Relaxed point defects in TeSe3O (P1)

Each is one defect in a periodic cell, named by the atoms that it adds and removes. Nearby atoms may have rearranged, and its site needn't be the most stable one. Unless it was free, the lattice is the bulk crystal's, which may come from another functional.

Sb in place of one Se atom (O10SbSe29Te10, charge -1), loosely relaxed in r2SCAN+rVV10:
50
Lattice="9.1605 -6.2425 -0.076 5.6038 2.0415 -9.6879 6.6938 4.06 9.563" pbc="T T T"
Se 12.098 -2.266 -9.053
Se 9.028 1.339 -7.461
Sb 14.635 -1.592 -6.574
Se 10.256 -1.425 -6.341
Se 10.982 -3.644 -5.903
Se 6.065 2.205 -5.824
Se 8.716 -0.876 -4.619
Se 12.976 -0.821 -4.599
Se 5.915 -0.19 -2.898
Se 14.482 -0.095 -2.94
Se 10.074 -0.046 -2.881
Te 9.882 3.757 -1.673
Te 10.423 -2.53 -1.573
Te 14.753 -2.543 -1.638
Te 6.201 -2.622 -1.511
O 8.04 -2.327 -1.352
O 16.587 -2.268 -1.411
O 12.27 -2.215 -1.305
O 11.732 3.92 -1.286
Te 17.303 -0.073 -0.353
Te 12.867 -0.116 -0.279
Te 4.363 -0.082 -0.183
O 18.668 -1.479 -0.08
O 14.41 -1.362 -0.101
Te 8.591 -0.044 -0.138
O 13.868 4.787 -0.117
O 5.878 -1.359 -0.017
O 10.085 -1.376 -0.012
Se 10.795 -4.434 0.397
Se 5.86 1.84 0.516
Se 10.097 1.822 0.498
Se 14.38 1.789 0.499
Se 11.975 -0.768 2.148
Se 16.374 -0.75 2.14
Se 11.401 5.308 2.113
Se 7.723 -0.718 2.327
Se 12.922 -3.516 3.171
Se 12.54 2.579 3.232
Se 8.218 2.73 3.309
Se 13.315 0.372 3.658
Se 9.024 0.541 3.773
Se 4.58 0.581 3.78
Se 11.094 -2.97 4.64
Se 11.097 3.127 5.026
Se 6.725 3.283 5.084
Se 8.254 4.004 6.732
Se 13.222 -2.124 6.891
Te 8.583 1.484 8.095
O 10.42 1.764 8.334
Te 6.705 3.966 9.355

Sb in place of one Se atom (O10SbSe29Te10, charge +1), loosely relaxed in r2SCAN+rVV10:
50
Lattice="9.1605 -6.2425 -0.076 5.6038 2.0415 -9.6879 6.6938 4.06 9.563" pbc="T T T"
Se 12.138 -2.355 -9.305
Se 4.753 1.281 -7.43
Se 9.074 1.257 -7.364
Se 14.533 -1.576 -6.442
Se 10.254 -1.484 -6.434
Se 6.067 2.446 -5.918
Se 11.008 -3.587 -5.766
Se 8.688 -0.861 -4.732
Se 13.095 -0.864 -4.693
Se 10.137 -0.121 -3.041
Se 14.532 -0.057 -3.009
Se 5.806 -0.041 -2.949
Te 10.416 -2.549 -1.684
Te 6.04 -2.462 -1.539
Te 14.57 -2.407 -1.544
O 12.244 -2.304 -1.522
Te 9.91 3.456 -1.492
O 11.725 3.839 -1.482
O 7.932 -2.063 -1.263
O 16.447 -2.161 -1.195
Te 17.209 -0.213 -0.513
Te 8.456 -0.176 -0.393
O 10.087 -1.296 -0.186
O 18.693 -1.468 -0.14
Te 4.271 0.055 -0.084
Te 12.673 0.105 -0.088
O 13.876 4.792 -0.138
O 14.182 -1.277 -0.017
O 5.824 -1.227 -0.019
Se 10.726 -4.375 0.449
Se 10.092 1.805 0.512
Se 14.37 1.824 0.579
Se 5.739 1.929 0.608
Se 7.89 -0.805 2.097
Se 16.332 -0.833 2.333
Sb 11.718 -1.084 2.54
Se 8.129 3.291 2.989
Se 12.578 2.56 3.229
Se 9.571 0.224 3.327
Se 13.125 -3.697 3.457
Se 4.846 0.371 3.78
Se 13.255 0.4 3.984
Se 11.078 3.215 4.941
Se 6.984 3.081 5.041
Se 11.485 -3.052 5.106
Se 8.432 3.921 6.673
Se 12.911 -2.065 6.765
Te 8.636 1.475 8.103
O 10.484 1.701 8.369
Te 6.741 4.033 9.397

Sb in place of one Se atom (O10SbSe29Te10, atomic moments summing to 0.6 μB), loosely relaxed in r2SCAN+rVV10:
50
Lattice="9.1605 -6.2425 -0.076 5.6038 2.0415 -9.6879 6.6938 4.06 9.563" pbc="T T T"
Se 11.971 -2.268 -9.115
Se 8.487 1.549 -7.036
Se 14.891 -1.525 -6.669
Se 9.991 -1.368 -6.339
Se 10.939 -3.5 -5.999
Sb 6.269 2.336 -5.714
Se 10.124 2.52 -5.671
Se 13.356 -1.16 -4.864
Se 8.615 -0.96 -4.467
Se 14.527 -0.199 -3.076
Se 5.913 -0.079 -2.901
Se 10.184 -0.149 -2.924
Te 10.426 -2.558 -1.56
Te 14.743 -2.616 -1.635
Te 9.792 3.661 -1.573
Te 6.133 -2.521 -1.52
O 16.587 -2.347 -1.388
O 12.273 -2.264 -1.29
O 11.648 3.972 -1.274
O 7.978 -2.256 -1.247
Te 12.858 -0.137 -0.283
Te 17.144 -0.073 -0.267
O 14.422 -1.346 -0.159
Te 8.566 -0.083 -0.184
O 18.648 -1.367 -0.141
Te 4.247 -0.006 -0.145
O 13.795 4.779 -0.107
O 10.087 -1.361 -0.026
O 5.787 -1.304 -0.025
Se 14.397 1.769 0.429
Se 10.756 -4.429 0.45
Se 10.092 1.826 0.498
Se 5.78 1.872 0.53
Se 11.448 5.239 2.114
Se 11.993 -0.802 2.15
Se 16.355 -0.78 2.174
Se 7.63 -0.716 2.213
Se 12.623 2.56 3.213
Se 13.227 -3.54 3.263
Se 8.291 2.655 3.318
Se 13.346 0.347 3.643
Se 8.965 0.41 3.731
Se 11.701 -2.874 4.973
Se 11.158 3.191 4.981
Se 6.793 3.272 5.051
Se 13.153 -2.166 6.687
Se 8.252 4.034 6.757
Te 8.542 1.536 8.056
O 10.373 1.808 8.255
Te 6.651 3.961 9.405

Sb in place of one Se atom (O10SbSe29Te10, charge +3), loosely relaxed in r2SCAN+rVV10:
50
Lattice="9.1605 -6.2425 -0.076 5.6038 2.0415 -9.6879 6.6938 4.06 9.563" pbc="T T T"
Se 11.874 -2.2 -8.954
Se 8.979 1.378 -7.394
Se 4.752 1.257 -7.06
Se 10.054 -1.42 -6.229
Se 10.829 -3.635 -5.863
Se 6.118 2.464 -5.702
Se 13.654 -1.831 -5.272
Se 8.498 -0.882 -4.532
Se 14.477 -0.577 -3.512
Se 10.07 -0.161 -2.874
Se 5.811 -0.084 -2.848
Te 14.808 -2.823 -1.617
O 16.646 -2.464 -1.558
Te 9.705 3.773 -1.552
Te 10.435 -2.614 -1.501
Te 6.107 -2.487 -1.457
O 12.275 -2.391 -1.277
O 7.938 -2.237 -1.203
O 11.599 4.174 -1.063
Te 12.984 -0.124 -0.444
Te 8.632 0.007 -0.388
O 14.529 -1.352 -0.341
Te 21.084 -0.249 -0.153
Te 4.226 -0.024 -0.151
O 18.576 -1.303 -0.083
Te 17.032 0.029 -0.134
O 5.751 -1.254 0.031
O 10.095 -1.318 -0.036
O 13.689 5.055 -0.02
Se 14.45 1.752 0.365
Se 10.145 1.855 0.424
Se 5.928 1.829 0.582
Se 10.419 -4.259 0.779
Se 11.979 -0.684 1.984
Se 16.262 -0.861 2.241
Se 7.69 -0.807 2.182
Sb 9.767 -2.553 2.651
Se 13.437 -3.606 3.208
Se 12.646 2.515 3.303
Se 8.305 2.665 3.286
Se 13.278 0.265 3.64
Se 4.904 0.392 3.675
Se 8.911 0.427 3.822
Se 11.922 -3.188 4.963
Se 11.112 3.131 5.01
Se 6.811 3.293 5.038
Se 13.133 -2.115 6.663
Se 8.281 4.148 6.691
Te 8.425 1.864 8.114
O 10.266 2.083 8.506

Sb in place of one Se atom (O10SbSe29Te10, charge +2, atomic moments summing to 0.7 μB), loosely relaxed in r2SCAN+rVV10:
50
Lattice="9.1605 -6.2425 -0.076 5.6038 2.0415 -9.6879 6.6938 4.06 9.563" pbc="T T T"
Te 14.707 -4.142 -9.686
Se 11.912 -2.262 -9.06
Se 9.028 1.334 -7.483
Se 4.75 1.517 -7.138
Se 9.989 -1.498 -6.34
Sb 14.738 -1.174 -6.036
Se 10.781 -3.701 -5.928
Se 6.193 2.497 -5.616
Se 12.44 -0.977 -4.761
Se 8.536 -0.866 -4.549
Se 14.429 -0.405 -3.506
Se 5.83 -0.09 -2.865
Se 10.067 -0.107 -2.909
Te 14.761 -2.732 -1.703
O 16.586 -2.366 -1.671
Te 9.903 3.707 -1.567
Te 10.421 -2.586 -1.472
Te 6.132 -2.544 -1.495
O 7.963 -2.275 -1.264
O 12.26 -2.292 -1.219
O 11.732 4.021 -1.182
O 14.506 -1.294 -0.38
Te 4.262 -0.082 -0.26
Te 12.895 -0.135 -0.3
Te 17.114 -0.085 -0.267
Te 8.576 -0.004 -0.319
O 18.635 -1.37 -0.129
O 5.802 -1.288 -0.007
O 10.074 -1.288 -0.042
O 13.797 4.925 0.012
Se 10.145 1.835 0.428
Se 14.433 1.768 0.394
Se 5.939 1.835 0.461
Se 10.579 -4.246 0.703
Se 16.234 -0.874 2.11
Se 12.104 -0.837 2.137
Se 7.683 -0.684 2.172
Se 13.529 -3.628 3.071
Se 12.513 2.64 3.245
Se 8.396 2.66 3.267
Se 4.924 0.344 3.603
Se 13.35 0.447 3.585
Se 9.084 0.416 3.651
Se 12.131 -3.323 4.941
Se 11.04 3.175 5.024
Se 6.929 3.202 5.058
Se 13.293 -2.158 6.606
Se 8.3 4.107 6.755
Te 8.458 1.714 8.138
O 10.324 1.998 8.478
